Relaxed surfaces of Mg4AuTi5O16 (P1)

Miller indices refer to the conventional cell with roughly a = 5.9 Å, b = 5.9 Å, c = 9.3 Å, alpha = 90.0°, beta = 90.0°, gamma = 60.0°. A slab's termination, or an adsorbate's site, needn't be the most stable one. Unless it was free, the lattice is the bulk crystal's, which may come from another functional.

A (001) slab (4 Au, 16 Mg, 64 O and 20 Ti atoms, net moment 1.6 μB), relaxed in r2SCAN with the first 52 atoms held:
104
Lattice="5.908 0 0 0.0107 10.455 0 0 0 32.4103" pbc="T T F"
Mg 0.016 3.547 11.968
Mg 2.975 8.775 11.968
O 2.98 0.222 12.437
O 1.614 2.485 12.42
O 4.328 2.488 12.415
O 0.032 5.45 12.437
O 1.379 7.715 12.415
O 4.573 7.712 12.42
O 0.02 0.204 12.495
O 2.979 5.431 12.495
Au 2.975 3.447 13.545
Au 0.026 8.674 13.545
Ti 4.463 0.793 13.61
Ti 1.514 6.021 13.61
Ti 1.433 0.838 13.665
Ti 4.393 6.066 13.665
O 1.495 4.381 14.545
O 4.452 4.385 14.54
O 1.503 9.612 14.54
O 4.454 9.608 14.545
O 0.014 1.685 14.56
O 2.974 6.912 14.56
O 2.973 1.466 14.754
O 0.024 6.693 14.754
Mg 0.012 3.419 15.682
Mg 2.972 8.647 15.682
Mg 2.982 1.647 16.728
Mg 0.033 6.874 16.728
O 1.369 2.688 17.146
O 5.907 4.947 17.149
O 4.328 7.915 17.146
O 2.959 10.174 17.149
O 4.632 2.624 17.152
O 1.683 7.852 17.152
O 2.979 5.174 17.314
O 0.031 10.402 17.314
Ti 5.788 1.638 18.303
Ti 1.6 4.193 18.274
Ti 4.481 4.436 18.316
Ti 2.839 6.866 18.303
Ti 4.559 9.421 18.274
Ti 1.533 9.663 18.316
O 1.48 0.817 19.204
O 4.453 0.791 19.205
O 2.999 3.468 19.233
O 1.504 6.018 19.205
O 4.439 6.044 19.204
O 0.05 8.695 19.233
O 0.027 3.427 19.342
O 2.986 8.654 19.342
Mg 2.976 1.677 20.347
Mg 0.027 6.905 20.347
O 1.277 2.648 7.807
O 5.864 4.99 7.795
O 1.609 7.886 7.807
O 4.274 7.876 7.801
O 2.937 10.221 7.81
O 4.534 2.669 7.876
O 2.938 5.187 7.895
O 5.9 10.421 7.904
Mg 2.897 1.647 8.268
Mg 5.888 6.9 8.285
Ti 1.425 4.257 8.679
Ti 4.396 9.459 8.692
Ti 2.875 6.9 8.835
Ti 1.442 9.479 8.781
Ti 5.906 1.624 8.945
Ti 4.407 4.38 8.886
O 2.982 3.375 9.736
O 1.415 6.102 9.739
O 1.501 0.868 9.783
O 4.377 0.914 9.758
O 4.453 6.083 9.775
O 5.905 8.628 9.766
O 2.945 8.668 9.942
O 0.017 3.478 9.963
Mg 2.956 1.702 11.01
Mg 0.01 6.946 11.006
Mg 0.056 3.548 21.289
Mg 2.992 8.716 21.29
O 3.04 0.154 21.799
O 0.075 0.462 21.848
O 1.657 2.518 21.82
O 4.354 2.534 21.816
O 0.033 5.41 21.932
O 1.425 7.653 21.87
O 4.572 7.669 21.881
O 2.993 5.384 22.087
Ti 4.506 0.803 22.86
Au 3 3.437 22.981
Au 0.057 8.637 22.955
Ti 1.446 0.912 23.082
Ti 1.514 6.088 23.183
Ti 4.509 6.077 23.173
O 3.017 1.506 24.041
O 1.47 9.647 23.96
O 4.581 9.663 23.979
O 0.062 1.677 24.066
O 1.629 4.359 24.077
O 4.353 4.366 24.088
O 2.998 6.926 24.121
O 0.043 6.332 24.346
Mg 3.027 8.758 24.538
Mg 0.033 3.489 24.599

A (001) slab (4 Au, 16 Mg, 64 O and 20 Ti atoms, net moment 0.9 μB), relaxed in r2SCAN with the first 52 atoms held:
104
Lattice="5.908 0 0 0.0107 10.455 0 0 0 32.4573" pbc="T T F"
Mg 2.982 1.647 12.111
Mg 0.033 6.874 12.111
O 4.632 2.624 12.534
O 1.369 2.688 12.528
O 5.907 4.947 12.532
O 1.683 7.852 12.534
O 4.328 7.915 12.528
O 2.959 10.174 12.532
O 2.979 5.174 12.696
O 0.031 10.402 12.696
Ti 5.788 1.638 13.686
Ti 1.6 4.193 13.656
Ti 4.481 4.436 13.699
Ti 2.839 6.866 13.686
Ti 4.559 9.421 13.656
Ti 1.533 9.663 13.699
O 1.48 0.817 14.587
O 4.453 0.791 14.588
O 2.999 3.468 14.616
O 1.504 6.018 14.588
O 4.439 6.044 14.587
O 0.05 8.695 14.616
O 0.027 3.427 14.725
O 2.986 8.654 14.725
Mg 2.976 1.677 15.729
Mg 0.027 6.905 15.729
Mg 0.03 3.507 16.728
Mg 2.989 8.734 16.728
O 2.995 0.181 17.198
O 1.628 2.444 17.18
O 4.342 2.447 17.175
O 0.046 5.409 17.198
O 1.393 7.674 17.175
O 4.588 7.672 17.18
O 0.034 0.163 17.256
O 2.994 5.39 17.256
Au 2.989 3.406 18.305
Au 0.04 8.634 18.305
Ti 1.448 0.797 18.426
Ti 4.477 0.752 18.371
Ti 1.528 5.98 18.371
Ti 4.407 6.025 18.426
O 0.029 1.644 19.32
O 1.509 4.34 19.305
O 4.466 4.344 19.3
O 2.988 6.871 19.32
O 1.517 9.571 19.3
O 4.468 9.568 19.305
O 2.987 1.425 19.515
O 0.038 6.652 19.515
Mg 0.026 3.378 20.443
Mg 2.986 8.606 20.443
O 0.03 0.232 7.74
O 2.981 0.233 7.804
O 1.58 2.585 7.845
O 4.335 2.559 7.846
O 1.457 7.728 7.843
O 0.016 5.441 7.876
O 4.532 7.701 7.854
O 2.969 5.192 7.993
Mg 3.001 8.808 8.335
Mg 5.902 3.568 8.395
Ti 1.529 0.87 8.694
Ti 4.557 0.911 8.817
Ti 1.405 6.095 8.805
Au 0.036 8.673 8.893
Au 2.964 3.452 8.972
Ti 4.384 6.172 8.987
O 5.901 1.739 9.842
O 1.597 9.606 9.793
O 4.373 9.605 9.795
O 1.409 4.331 9.888
O 4.526 4.329 9.887
O 3.004 6.987 9.906
O 2.959 1.707 10.014
O 0.024 6.683 10.138
Mg 0.024 3.378 11.133
Mg 2.968 8.655 11.111
Mg 3.025 1.609 21.388
Mg 0.077 6.837 21.388
O 1.434 2.602 22.047
O 4.633 2.584 22.043
O 1.684 7.811 22.043
O 4.393 7.829 22.047
O 0.07 4.946 22.05
O 3.03 10.173 22.05
O 3.031 5.132 22.191
O 0.082 10.359 22.192
Ti 0.005 1.623 23.139
Ti 1.57 4.229 23.099
Ti 2.965 6.85 23.139
Ti 4.53 9.456 23.099
Ti 4.512 4.296 23.225
Ti 1.563 9.523 23.225
O 0.069 3.368 24.141
O 3.028 8.596 24.141
O 1.473 0.719 24.168
O 4.572 0.727 24.15
O 3.031 3.499 24.185
O 4.432 5.947 24.168
O 1.623 5.954 24.15
O 0.082 8.727 24.185
Mg 3.021 1.673 24.641
Mg 0.073 6.901 24.641

A (01-2) slab (4 Au, 16 Mg, 64 O and 20 Ti atoms, net moment 1.8 μB), relaxed in r2SCAN with the first 43 atoms held:
104
Lattice="5.908 0 0 0.0249 14.0145 0 0 0 28.584" pbc="T T F"
Mg 5.92 8.161 11.631
O 5.907 10.278 11.699
O 2.979 10.557 11.669
Ti 4.463 4.823 11.849
Ti 1.433 4.893 11.86
O 0.014 6.121 11.958
O 2.973 6.088 12.249
Mg 2.964 1.886 12.283
O 1.504 12.45 12.51
O 4.439 12.469 12.492
Mg 0.027 13.872 12.765
Ti 4.481 10.679 12.909
Ti 1.6 10.47 13.039
O 1.369 8.596 13.209
O 1.368 1.398 13.325
O 4.563 1.399 13.33
O 4.632 8.553 13.255
Au 0.015 2.867 13.523
O 1.492 4.229 13.634
O 4.443 4.23 13.641
Mg 2.982 7.543 13.595
O 2.999 10.573 14.238
O 0.027 10.616 14.346
Ti 5.788 8.591 14.771
O 0.046 13.744 14.858
O 2.994 13.768 14.913
Mg 2.961 4.276 15.129
O 2.948 6.393 15.197
O 0.02 6.672 15.168
Ti 1.503 0.938 15.347
Ti 4.382 1.009 15.358
O 2.963 2.236 15.456
O 0.013 2.204 15.747
Mg 0.03 12.016 15.781
O 1.48 8.584 15.99
O 4.453 8.565 16.008
Mg 2.976 9.988 16.263
Ti 1.522 6.794 16.407
Ti 4.549 6.586 16.537
O 4.318 4.712 16.707
O 1.672 4.669 16.753
O 1.628 11.529 16.828
O 4.342 11.527 16.823
O 2.981 7.828 7.407
O 5.873 4.05 7.453
O 0.026 7.543 7.732
O 0.032 0.468 8.149
Ti 5.884 2.508 8.214
O 2.985 10.072 8.243
O 2.963 13.965 8.2
Ti 1.507 8.694 8.258
Ti 4.441 8.694 8.256
O 0.031 9.987 8.393
Mg 3.023 11.952 8.423
Mg 5.916 5.699 8.545
O 1.556 2.302 9.13
O 4.379 2.273 9.178
Ti 1.585 0.368 9.305
Mg 2.972 3.683 9.446
Ti 4.586 0.287 9.561
O 1.61 5.259 9.729
O 4.321 5.256 9.727
O 4.39 12.398 9.749
Au 2.969 6.739 9.845
O 1.648 12.38 9.783
O 4.432 8.14 10.006
O 1.514 8.15 10.009
Mg 0.048 11.229 9.953
O 0.026 0.384 10.736
O 2.978 0.425 10.846
Ti 2.862 12.495 11.342
O 0.017 3.628 11.404
O 2.974 3.61 11.404
Au 2.986 12.98 16.955
O 1.473 0.3 17.121
O 4.451 0.303 17.111
Mg 0.031 3.703 17.115
O 0.039 6.702 17.731
O 2.974 6.722 17.824
O 0.05 9.917 18.154
Ti 2.85 4.876 18.314
O 2.997 9.812 18.339
O 2.9 2.717 18.489
O 5.9 2.521 18.675
Mg 5.895 0.301 18.764
Ti 1.436 10.908 18.841
Ti 4.589 10.908 18.801
O 2.986 12.395 18.9
O 0.03 12.245 19.103
O 4.388 4.643 19.428
O 1.45 4.668 19.496
Ti 4.26 2.69 19.748
Mg 5.837 6.04 19.655
Ti 1.587 2.646 19.802
Mg 3.015 8.585 20.01
O 1.383 0.849 20.095
O 4.5 0.88 20.069
Mg 2.981 13.873 20.204
O 1.36 7.434 20.437
O 4.572 7.417 20.495
O 1.56 10.122 20.509
O 4.456 10.102 20.505
Au 0.029 8.791 20.681
O 2.939 2.871 21.019

A (01-1) slab (6 Au, 24 Mg, 96 O and 30 Ti atoms), relaxed in r2SCAN with the first 68 atoms held:
156
Lattice="5.908 0 0 0.0391 21.4337 0 0 0 28.6004" pbc="T T F"
Au 0.015 4.617 11.612
Au 2.989 15.334 11.612
Mg 0.002 1.526 11.878
O 1.368 3.164 11.904
O 4.563 3.167 11.909
O 0.02 8.751 11.924
Mg 2.976 12.243 11.878
O 1.628 13.884 11.909
O 4.342 13.881 11.904
O 2.994 19.468 11.924
O 2.948 8.497 12.044
O 5.922 19.214 12.044
O 1.479 0.098 12.101
O 4.414 0.11 12.078
O 1.48 10.827 12.078
O 4.453 10.815 12.101
Mg 2.961 6.474 12.671
Mg 5.934 17.191 12.671
Ti 1.522 9.271 13.056
Ti 4.496 19.988 13.056
Ti 4.549 9.117 13.248
Ti 1.614 19.834 13.248
O 2.963 4.652 13.645
O 0.029 15.369 13.645
O 0.021 2.087 13.898
O 2.969 2.129 13.942
O 0.013 4.717 13.931
O 0.034 12.846 13.942
O 2.995 12.804 13.898
O 2.987 15.433 13.931
Ti 1.503 3.39 13.966
Ti 4.382 3.46 13.953
O 4.318 7.401 14.019
Ti 4.477 14.107 13.966
Ti 1.448 14.177 13.953
O 1.383 18.118 14.019
O 1.672 7.375 14.077
O 4.646 18.092 14.077
O 0.04 9.605 14.347
O 3.013 20.322 14.347
O 2.976 9.681 14.436
O 0.041 20.397 14.436
Mg 0.022 6.531 14.728
Mg 2.996 17.248 14.728
Mg 0.005 0.756 15.335
Mg 2.978 11.472 15.335
Ti 2.828 7.906 15.498
Ti 5.802 18.623 15.498
O 4.441 3.411 15.847
O 1.507 14.128 15.847
O 1.484 3.414 15.853
O 4.458 14.131 15.853
Au 2.964 2.087 16.186
Au 0.03 12.804 16.186
O 1.603 0.637 16.484
O 4.317 0.634 16.479
O 2.969 6.221 16.499
Mg 5.925 9.713 16.452
O 1.382 11.351 16.479
O 4.577 11.354 16.484
O 0.034 16.938 16.499
Mg 2.99 20.43 16.452
O 5.897 5.967 16.618
O 2.962 16.684 16.618
O 1.494 8.285 16.676
O 4.429 8.297 16.652
O 1.494 19.014 16.652
O 4.467 19.002 16.676
O 0.002 0.43 7.48
O 2.975 11.148 7.48
O 2.955 0.201 7.6
O 0.021 10.919 7.6
Mg 0.026 8.942 8.384
Mg 3 19.658 8.384
Ti 1.398 0.679 8.629
Ti 4.371 11.396 8.63
Ti 4.509 0.659 8.664
Ti 1.575 11.376 8.664
O 0.023 4.732 8.755
O 2.996 15.449 8.755
O 0.017 7.133 8.871
O 2.991 17.849 8.871
O 2.977 7.055 8.968
O 0.042 17.771 8.969
O 2.974 4.543 9.226
O 0.039 15.259 9.225
Ti 1.475 5.8 9.325
Ti 4.472 5.8 9.328
Ti 1.537 16.516 9.328
Ti 4.448 16.517 9.325
O 1.437 9.768 9.506
O 4.538 9.783 9.53
O 1.603 20.5 9.53
O 4.41 20.484 9.506
O 0.009 1.389 9.763
O 2.983 12.107 9.763
O 2.955 1.393 9.87
O 5.928 12.11 9.871
Mg 2.982 8.658 10.102
Mg 0.048 19.375 10.102
Mg 2.966 3.247 10.755
Mg 0.031 13.964 10.755
Ti 5.845 10.499 11.074
Ti 2.91 21.216 11.075
O 1.494 5.939 11.151
O 4.447 5.946 11.153
O 1.512 16.663 11.153
O 4.467 16.656 11.151
Mg 5.885 3.923 17.387
Mg 2.95 14.64 17.387
Ti 4.46 6.728 17.7
Ti 1.526 17.445 17.7
Ti 1.534 6.56 17.782
Ti 4.508 17.277 17.782
O 2.967 2.147 18.156
O 0.032 12.864 18.156
O 3.011 10.319 18.287
O 0.077 21.036 18.287
O 0.012 2.101 18.381
O 2.986 12.817 18.38
Ti 4.575 0.75 18.546
O 1.373 4.883 18.538
O 0.051 10.253 18.493
Ti 1.641 11.467 18.546
O 4.346 15.6 18.538
O 3.025 20.97 18.493
Ti 1.444 0.785 18.612
Ti 4.418 11.502 18.612
O 4.63 4.892 18.655
O 1.695 15.609 18.655
O 2.967 7.01 18.952
O 5.912 7.202 18.977
O 0.033 17.727 18.952
O 2.978 17.919 18.977
Mg 2.963 4.914 19.755
Mg 0.028 15.63 19.754
Ti 5.82 5.661 20.109
Ti 2.885 16.377 20.109
O 4.454 0.53 20.448
O 1.538 0.552 20.439
O 1.52 11.247 20.448
O 4.512 11.27 20.439
Mg 0.067 9.679 20.47
Mg 3.04 20.395 20.47
O 1.485 5.651 21.002
O 4.459 16.367 21.002
O 4.333 5.784 21.084
Mg 2.824 7.183 21.119
Au 2.973 10.09 21.058
O 1.398 16.501 21.084
Mg 5.798 17.9 21.119
Au 0.038 20.806 21.058
O 4.294 8.732 21.284
O 1.36 19.449 21.284
O 1.585 8.74 21.373
O 4.558 19.456 21.373
